Relaxed surfaces of Ba2AlNbO6 (R-3m)

Miller indices refer to the conventional cell with roughly a = 5.7 Å, c = 28.2 Å. A slab's termination, or an adsorbate's site, needn't be the most stable one. Unless it was free, the lattice is the bulk crystal's, which may come from another functional.

A (01-18) slab (8 Al, 16 Ba, 8 Nb and 48 O atoms), relaxed in r2SCAN:
80
Lattice="5.757 0 0 0 16.2637 0 0 0 27.3217" pbc="T T F"
O 5.714 0.45 7.534
O 4.409 12.156 8.134
O 5.74 7.406 8.323
Ba 2.87 7.684 8.605
Nb 5.681 1.729 8.769
Ba 5.607 14.195 8.845
O 4.092 2.73 8.941
O 1.496 2.739 8.994
O 2.776 10.095 9.234
Al 3.158 11.801 9.257
Ba 0.057 10.203 9.429
Al 2.832 3.938 9.631
O 3.037 14.586 9.565
O 1.521 5.263 9.691
O 4.191 5.251 9.706
Nb 5.735 6.433 9.881
O 1.635 12.446 10.099
O 5.663 0.705 10.346
Ba 2.787 0.655 10.361
O 1.27 7.867 10.744
O 4.46 7.903 10.723
O 4.088 12.243 10.799
Nb 2.811 13.737 11.24
O 2.828 3.334 11.353
Ba 5.712 3.514 11.664
O 1.282 14.904 11.817
O 4.248 14.929 11.909
O 5.717 6.071 12.045
Ba 2.859 9.958 11.978
Al 5.734 7.926 12.09
O 0.001 10.005 12.232
Ba 2.85 6.138 12.349
Al 5.656 16.128 12.419
O 1.35 1.213 12.741
O 4.299 1.237 12.71
Ba 5.645 12.807 12.98
O 2.724 12.779 13.123
Nb 2.834 2.444 13.177
O 1.239 8.143 13.526
O 4.424 8.167 13.495
O 1.546 3.864 13.827
O 4.118 3.889 13.796
Nb 5.712 9.588 14.144
O 5.602 15.517 14.199
Ba 2.766 15.488 14.342
O 1.421 10.794 14.612
O 4.229 10.818 14.581
Al 2.778 12.167 14.903
Ba 5.728 5.893 14.972
O 2.879 2.026 15.09
Al 2.855 4.106 15.231
Ba 5.738 2.074 15.343
O 2.839 5.961 15.277
O 1.37 13.366 15.412
O 4.161 13.391 15.505
Ba 2.833 8.517 15.658
O 5.706 8.698 15.968
Nb 5.689 14.559 16.082
O 1.21 16.052 16.522
O 1.581 4.129 16.599
O 4.149 4.165 16.578
O 2.784 11.326 16.976
Ba 5.665 11.377 16.961
O 4.514 15.849 17.222
Nb 2.857 5.598 17.441
O 1.313 6.781 17.616
O 4.4 6.769 17.631
Al 5.711 8.094 17.69
O 0.158 13.71 17.756
Ba 2.935 1.829 17.892
Al 0.279 0.231 18.065
O 5.654 1.936 18.088
O 4.374 9.292 18.328
O 1.214 9.301 18.38
Ba 2.729 14.101 18.476
Nb 2.802 10.303 18.552
Ba 5.749 4.347 18.716
O 2.861 4.626 18.999
O 1.531 16.14 19.187
O 2.835 11.582 19.788

A (01-18) slab (8 Al, 16 Ba, 8 Nb and 48 O atoms), relaxed in r2SCAN with the first 32 atoms held:
80
Lattice="5.757 0 0 0 16.2637 0 0 0 26.9125" pbc="T T F"
O 1.471 2.705 11.393
O 4.286 2.705 11.393
Ba 0 14.044 11.647
O 2.878 10.22 11.678
Al 2.878 3.997 11.816
Al 2.878 12.129 11.816
Ba 0 10.215 11.984
O 2.878 14.039 11.954
O 1.471 5.29 12.239
O 4.286 5.29 12.239
Nb 0 6.539 12.537
Ba 2.878 0.453 12.556
O 0 0.623 12.86
O 1.596 12.222 13.234
O 4.161 12.222 13.234
O 1.283 7.961 13.269
O 4.474 7.961 13.269
O 2.878 3.296 13.643
Ba 0 3.466 13.947
Nb 2.878 13.644 13.966
O 1.408 14.893 14.265
O 4.349 14.893 14.265
O 0 6.144 14.549
Ba 2.878 9.968 14.519
Al 0 8.054 14.687
Al 0 16.185 14.687
O 0 9.963 14.826
Ba 2.878 6.139 14.856
O 1.408 1.214 15.11
O 4.349 1.214 15.11
Nb 2.878 2.463 15.409
Ba 0 12.641 15.428
O 2.878 11.609 8.022
Ba 0 11.836 8.253
Nb 2.878 5.982 8.43
O 1.264 6.857 8.357
O 4.493 6.857 8.357
O 0 14.616 8.389
O 0 1.728 8.849
Ba 2.878 1.98 9.036
Al 0 8.091 9.103
Al 0 16.194 9.067
O 1.339 9.405 9.24
O 4.418 9.405 9.24
Ba 2.878 14.157 9.294
Nb 2.878 10.566 9.567
Ba 0 4.65 9.826
O 2.878 4.632 9.787
O 1.329 0.063 10.28
O 4.428 0.063 10.28
O 1.579 12.074 10.351
O 4.178 12.074 10.351
O 0 7.34 10.717
Nb 0 1.461 11.202
Ba 2.878 7.66 11.331
O 2.878 12.736 15.589
O 1.589 3.918 15.948
O 4.168 3.918 15.948
O 1.308 8.146 16.01
O 4.449 8.146 16.01
O 0 15.399 16.446
Nb 0 9.59 16.929
Ba 2.878 15.692 16.978
O 1.553 10.747 17.129
O 4.204 10.747 17.129
O 2.878 2.106 17.322
Al 2.878 12.159 17.366
Ba 0 5.724 17.466
O 2.878 5.895 17.471
Al 2.878 4.056 17.645
O 1.483 13.254 17.823
O 4.274 13.254 17.823
Ba 2.878 8.277 18.203
Nb 0 14.631 18.217
O 0 8.561 18.443
Ba 0 1.961 18.478
O 1.457 4.003 18.723
O 4.3 4.003 18.723
O 1.276 15.735 18.97
O 4.481 15.735 18.97

A (01-12) slab (6 Al, 12 Ba, 6 Nb and 36 O atoms), relaxed in r2SCAN with the first 20 atoms held:
60
Lattice="5.757 0 0 0 9.9394 0 0 0 29.243" pbc="T T F"
O 0 7.088 12.599
Ba 2.878 7.403 12.749
Ba 0 4.14 13.354
O 2.878 4.454 13.504
Ba 2.878 1.433 14.157
O 1.283 9.012 14.297
O 4.474 9.012 14.297
O 0 1.606 14.41
Nb 0 7.428 14.521
O 1.471 6.237 14.999
O 4.286 6.237 14.999
Al 2.878 4.938 15.401
Al 0 9.907 15.401
O 1.471 3.639 15.802
O 4.286 3.639 15.802
Nb 0 2.447 16.28
O 0 8.269 16.391
O 1.283 0.863 16.504
O 4.474 0.863 16.504
Ba 2.878 8.442 16.644
O 2.878 8.469 7.999
Ba 0 8.728 8.176
Ba 2.878 5.929 8.796
O 0 6.101 8.865
O 1.56 0.719 9.532
O 4.197 0.719 9.532
Ba 0 3.151 9.592
O 2.878 3.35 9.649
Nb 2.878 9.154 9.777
O 1.41 7.93 10.348
O 4.347 7.93 10.348
Al 2.878 1.671 10.587
Al 0 6.59 10.663
O 1.42 5.312 11.132
O 4.337 5.312 11.132
Nb 2.878 4.118 11.592
O 2.878 0.083 11.676
O 1.58 2.556 11.725
O 4.177 2.556 11.725
Ba 0 0.12 11.928
O 2.878 5.417 17.432
Ba 0 5.809 17.539
Ba 2.878 2.611 17.99
O 0 2.778 18.17
Ba 0 9.742 18.912
O 2.878 0.146 18.983
O 1.595 7.358 19.152
O 4.162 7.358 19.152
Nb 2.878 5.653 19.451
O 1.335 4.55 19.767
O 4.422 4.55 19.767
Al 0 3.169 19.936
Al 2.878 8.133 20.309
O 1.386 2.021 20.479
O 4.371 2.021 20.479
Nb 2.878 0.79 20.721
O 1.625 9.219 21.145
O 4.132 9.219 21.145
O 2.878 6.533 21.213
Ba 0 7.017 21.344

A (11-20) slab (8 Al, 16 Ba, 8 Nb and 48 O atoms), relaxed in r2SCAN:
80
Lattice="9.9394 0 0 -3.3345 9.3973 0 0 0 27.3766" pbc="T T F"
O -0.448 4.036 8.006
O 7.053 5.361 8.006
O 2.5 3.465 8.188
O 4.105 5.932 8.188
Nb 0.885 3.646 9.132
Nb 5.72 5.751 9.132
O 0.59 1.59 9.26
Ba 7.475 2.927 9.317
Ba -0.87 6.47 9.317
O 6.015 7.807 9.26
O 5.02 3.843 9.411
Al 3.302 4.699 9.412
O 1.585 5.554 9.411
Ba 3.5 1.44 9.498
Ba 3.105 7.957 9.498
Al 0 0 9.786
O 2.528 3.497 10.733
O 4.077 5.901 10.733
O 8.598 0.541 10.788
O 5.841 1.127 10.837
O -0.385 4.123 10.809
O 6.99 5.274 10.809
O 0.763 8.27 10.837
O -1.993 8.856 10.788
Al 4.97 0 12.122
Al -1.667 4.699 12.133
O 3.321 0.93 12.182
Ba 0.84 2.078 12.224
O 7.649 2.892 12.245
Ba 4.803 3.561 12.234
Ba 1.802 5.837 12.234
O -1.044 6.505 12.245
Ba 5.765 7.319 12.224
O 3.284 8.468 12.182
Nb 7.4 0.969 12.276
Nb -0.795 8.429 12.276
O 5.808 1.138 13.449
O 0.797 8.259 13.449
O 8.623 0.503 13.684
O -0.35 4.195 13.693
O 6.955 5.202 13.693
O -2.018 8.894 13.684
O 2.464 3.561 13.928
O 4.141 5.837 13.928
Ba 3.469 1.138 15.143
O 0.623 1.806 15.132
Nb 0.872 3.73 15.101
Nb 5.733 5.667 15.101
O 5.982 7.591 15.132
Ba 3.136 8.259 15.143
Al 0 0 15.244
Ba 7.432 2.62 15.153
O 4.952 3.769 15.194
O 1.653 5.628 15.194
Ba -0.827 6.777 15.153
Al 3.302 4.699 15.254
O 2.431 3.571 16.54
O 4.174 5.826 16.54
O 8.658 0.575 16.567
O 5.744 1.202 16.643
O -0.326 4.157 16.589
O 6.931 5.24 16.589
O 0.861 8.195 16.643
O -2.053 8.822 16.567
Al -1.667 4.699 17.591
Ba 4.772 3.258 17.879
Ba 1.833 6.139 17.879
Al 4.97 0 17.964
O 3.253 0.856 17.965
O 3.352 8.542 17.965
Ba 0.798 1.772 18.059
O 7.682 3.108 18.117
O -1.077 6.289 18.117
Ba 5.807 7.626 18.059
Nb 7.387 1.053 18.245
Nb -0.782 8.345 18.245
O 5.772 1.233 19.189
O 0.833 8.164 19.189
O 8.72 0.663 19.371
O -2.115 8.735 19.371

A (11-26) slab (10 Al, 20 Ba, 10 Nb and 60 O atoms), relaxed in r2SCAN:
100
Lattice="9.9714 0 0 3.3238 10.9949 0 0 0 29.2564" pbc="T T F"
O 7.279 7.676 8.061
O 8.16 5.161 8.174
Ba 9.756 7.051 8.538
Nb 6.64 6.057 8.775
O 5.709 4.372 9.022
O 9.195 9.739 8.999
O 4.766 7.218 9.208
Ba 5.01 1.839 9.332
O 10.915 3.864 9.345
O 2.358 0.821 9.607
Al 1.797 2.387 9.956
Al 3.324 7.741 10.037
O 11.877 8.884 10.027
Ba 6.625 9.345 10.024
Ba 8.309 3.434 10.226
O 7.497 0.689 10.424
O 2.368 6.277 10.402
O 3.162 3.394 10.537
O 7.346 6.224 10.544
Nb 10.124 9.793 10.56
Nb 1.567 4.695 11.047
Ba 4.913 5.199 11.447
O 9.28 8.119 11.352
O 8.565 10.951 11.416
O 0.868 2.601 11.495
O 9.818 5.4 11.525
O 4.097 8.23 11.566
O 5.94 2.682 11.71
Ba 9.933 0.114 11.792
Al 8.341 6.541 12.118
Al 6.679 0.94 12.161
O 10.783 10.273 12.582
Ba 3.352 1.81 12.816
O 2.392 4.739 12.829
O 6.779 7.482 12.758
O 8.122 2.027 12.874
O 7.461 4.813 12.905
Ba 11.619 7.755 12.941
O 5.718 10.129 12.86
Nb 5.088 8.245 13.248
Nb 6.649 3.196 13.57
O 5.888 1.293 13.88
Ba 9.953 3.756 13.89
O 9.204 6.702 13.87
O 4.883 3.975 14.049
O 4.191 6.623 13.954
O 3.529 9.439 14.021
Ba 8.365 9.635 13.982
O 0.886 1.16 14.196
Al 3.324 4.966 14.628
Al 4.986 10.464 14.628
O 5.761 8.772 15.06
O 3.118 0.494 15.235
O 11.736 5.958 15.207
Ba 8.254 0.297 15.274
O 2.457 3.309 15.303
O 7.415 3.23 15.387
Ba 6.666 6.177 15.366
O 10.731 8.64 15.377
Nb 9.97 6.736 15.686
Nb 1.559 1.687 16.009
Ba 5 2.178 16.316
O 9.158 5.12 16.351
O 4.256 5.193 16.428
O 8.497 7.906 16.382
Ba 3.296 8.122 16.441
O 4.253 10.799 16.396
O 9.84 2.451 16.498
O 9.16 10.654 16.674
Al 8.278 3.391 17.138
Al 9.94 8.993 17.096
O 10.679 7.25 17.546
Ba 6.686 9.818 17.465
O 2.55 1.702 17.691
O 6.801 4.532 17.731
Ba 1.735 4.733 17.809
O 5.779 7.331 17.762
O 11.378 9.976 17.841
O 7.339 1.813 17.904
Nb 5.081 5.238 18.209
Nb 6.495 0.139 18.696
O 9.273 3.708 18.713
O 3.485 6.538 18.719
O 9.122 9.243 18.832
O 4.28 3.655 18.855
Ba 8.31 6.499 19.031
Ba 9.994 0.587 19.232
O 4.742 1.048 19.229
Al 3.323 2.192 19.219
Al 4.851 7.545 19.3
O 4.289 9.111 19.649
O 5.704 6.068 19.912
Ba 11.609 8.093 19.924
O 1.881 2.714 20.048
O 10.91 5.561 20.234
O 7.423 0.193 20.257
Nb 9.979 3.875 20.481
Ba 6.863 2.881 20.718
O 8.459 4.771 21.083
O 9.34 2.256 21.195
